Relaxed structures: P-31m BaSb2O6(11-20) on I-4 InPS4(100)

1 cell of BaSb2O6(11-20) on 1 of InPS4(100), with [0001] along [010]; the film is strained by −1.6% and −2.1% in the plane and +1.4% along its normal. The learned potential PET-MAD placed the film on the substrate, for up to three pairs of terminations. DFT then relaxed up to 6 Å on each side of the interface, with the rest of the substrate held and the rest of the film rigid, and the same atoms of each slab alone.

The interface (7 Ba, 7 In, 42 O, 7 P, 28 S and 14 Sb atoms), relaxed in r2SCAN+rVV10:
105
Lattice="5.6373 0 0 0 9.0581 0 0 0 51.84" pbc="T T F"
S 3.793 7.943 6.694
S 1.341 5.667 6.848
P 2.586 6.724 7.851
In 5.181 8.206 8.696
S 4.073 5.721 9.007
S 1.815 7.907 9.405
S 1.068 3.353 9.509
S 4.233 1.205 9.768
P 5.627 2.244 10.849
In 2.818 4.534 10.851
S 1.331 1.145 11.924
S 4.546 3.345 12.204
S 3.909 7.874 12.326
S 1.47 5.713 12.584
In 0 0 13.674
P 2.819 6.794 13.674
S 4.167 5.713 14.765
S 1.728 7.874 15.023
S 1.091 3.345 15.144
S 4.289 1.184 15.402
P 0 2.265 16.493
In 2.819 4.529 16.493
S 1.349 1.184 17.584
S 4.546 3.345 17.841
S 3.909 7.874 17.963
S 1.47 5.713 18.221
In 0 0 19.311
P 2.819 6.794 19.311
S 4.167 5.713 20.402
S 1.734 7.888 20.663
S 1.066 3.401 20.85
S 4.306 1.177 21.078
P 0.017 2.248 22.189
In 2.874 4.485 22.161
S 1.387 1.212 23.275
S 4.625 7.286 23.489
S 4.561 3.312 23.566
S 1.694 5.938 23.828
P 3.26 6.702 24.874
In 0.286 8.755 24.982
S 2.894 8.629 25.686
S 3.808 5.445 26.314
O 0.32 0.629 26.807
O 0.849 3.987 26.865
O 0.617 7.009 26.922
Ba 4.514 2.626 27.82
Sb 1.597 5.42 27.777
Sb 1.454 8.519 27.905
O 2.506 7.027 28.618
O 2.587 0.799 28.824
O 2.791 4.323 29.002
O 0.432 5.274 29.422
O 0.354 8.77 29.517
O 0.413 2.514 29.916
Sb 1.515 0.988 30.538
Sb 1.544 4.047 30.522
Ba 4.326 6.937 30.547
O 2.631 2.499 31.154
O 2.636 5.279 31.635
O 2.615 8.764 31.576
O 0.377 4.269 32.142
O 0.392 0.784 32.176
O 0.367 7.041 32.608
Ba 4.302 2.511 33.229
Sb 1.484 5.518 33.229
Sb 1.485 8.564 33.229
O 2.602 7.041 33.848
O 2.599 0.777 34.278
O 2.6 4.247 34.278
O 0.37 5.308 34.875
O 0.37 8.774 34.874
O 0.367 2.512 35.302
Sb 1.484 0.989 35.923
Sb 1.485 4.035 35.922
Ba 4.302 7.04 35.923
O 2.602 2.512 36.542
O 2.599 5.306 36.972
O 2.6 8.776 36.971
O 0.37 0.778 37.569
O 0.37 4.245 37.568
O 0.367 7.041 37.996
Ba 4.302 2.511 38.617
Sb 1.484 5.518 38.617
Sb 1.485 8.564 38.617
O 2.602 7.041 39.236
O 2.599 0.777 39.666
O 2.6 4.247 39.666
O 0.344 5.293 40.247
O 0.343 8.787 40.245
O 0.31 2.51 40.75
Sb 1.456 0.984 41.306
Sb 1.456 4.037 41.306
Ba 4.463 7.04 41.514
O 2.56 2.511 41.972
O 2.686 5.286 42.235
O 2.688 8.797 42.238
O 0.394 0.607 42.976
O 0.395 4.415 42.977
O 0.509 7.038 43.897
Sb 1.801 5.513 43.976
Sb 1.799 8.566 43.976
Ba 4.157 2.507 44.09
O 3.019 7.041 44.342
O 2.423 0.82 45.113
O 2.432 4.2 45.108

The strained slab of P-31m BaSb2O6(11-20) alone (7 Ba, 42 O and 14 Sb atoms), relaxed in r2SCAN+rVV10:
63
Lattice="5.6373 0 0 0 9.0581 0 0 0 32" pbc="T T F"
O 0.545 0.808 6.84
O 0.541 4.202 6.843
O 5.578 7.034 7.658
Ba 4.448 2.503 7.865
Sb 1.175 5.512 7.965
O 2.465 7.034 7.971
Sb 1.176 8.556 7.964
O 2.617 0.56 8.941
O 2.616 4.449 8.941
O 0.328 5.28 9.721
O 0.327 8.792 9.719
O 0.493 2.506 9.924
Ba 4.132 7.035 10.343
Sb 1.577 0.983 10.614
Sb 1.578 4.029 10.615
O 2.76 2.505 11.093
O 2.648 5.305 11.677
O 2.647 8.765 11.677
O 0.47 0.861 12.268
O 0.47 4.151 12.269
O 0.36 7.035 12.682
Ba 4.296 2.506 13.303
Sb 1.478 5.512 13.302
Sb 1.478 8.558 13.302
O 2.596 7.035 13.922
O 2.593 0.771 14.351
O 2.593 4.241 14.351
O 0.363 5.302 14.948
O 0.363 8.768 14.948
O 0.36 2.506 15.376
Sb 1.478 0.983 15.996
Sb 1.478 4.029 15.996
Ba 4.296 7.035 15.996
O 2.596 2.506 16.616
O 2.593 5.3 17.045
O 2.593 8.77 17.045
O 0.363 0.773 17.642
O 0.363 4.239 17.642
O 0.36 7.035 18.07
Ba 4.296 2.506 18.691
Sb 1.478 5.512 18.69
Sb 1.478 8.558 18.69
O 2.596 7.035 19.31
O 2.593 0.771 19.739
O 2.593 4.241 19.739
O 0.337 5.287 20.32
O 0.337 8.782 20.319
O 0.304 2.505 20.824
Sb 1.449 0.979 21.38
Sb 1.45 4.031 21.379
Ba 4.456 7.035 21.587
O 2.554 2.506 22.046
O 2.679 5.28 22.309
O 2.681 8.791 22.311
O 0.387 0.601 23.049
O 0.388 4.409 23.05
Sb 1.795 5.507 24.05
O 0.502 7.032 23.97
Sb 1.792 8.56 24.05
Ba 4.151 2.501 24.164
O 3.013 7.035 24.415
O 2.416 0.815 25.186
O 2.425 4.194 25.182
